Relaxed crystal structures

TbHoAl4 (F-43m), relaxed in r2SCAN:
{"group": "F-43m", "cell": {"a": 7.83}, "sites": [["Tb", "4a", 0, 0, 0], ["Ho", "4c", 0.25, 0.25, 0.25], ["Al", "16e", 0.6249, 0.6249, 0.6249]]}

YScAl4 (F-43m), relaxed in r2SCAN:
{"group": "F-43m", "cell": {"a": 7.711}, "sites": [["Y", "4a", 0, 0, 0], ["Sc", "4c", 0.25, 0.25, 0.25], ["Al", "16e", 0.6248, 0.6248, 0.6248]]}

YScAl4 (F-43m), relaxed in PBEsol:
{"group": "F-43m", "cell": {"a": 7.674}, "sites": [["Y", "4a", 0, 0, 0], ["Sc", "4c", 0.25, 0.25, 0.25], ["Al", "16e", 0.6248, 0.6248, 0.6248]]}

ScAlSi (F-43m), relaxed in r2SCAN:
{"group": "F-43m", "cell": {"a": 6.082}, "sites": [["Al", "4a", 0, 0, 0], ["Sc", "4b", 0.5, 0.5, 0.5], ["Si", "4c", 0.25, 0.25, 0.25]]}

ScMgAl4 (F-43m), relaxed in r2SCAN:
{"group": "F-43m", "cell": {"a": 7.572}, "sites": [["Mg", "4a", 0, 0, 0], ["Sc", "4c", 0.25, 0.25, 0.25], ["Al", "16e", 0.6248, 0.6248, 0.6248]]}
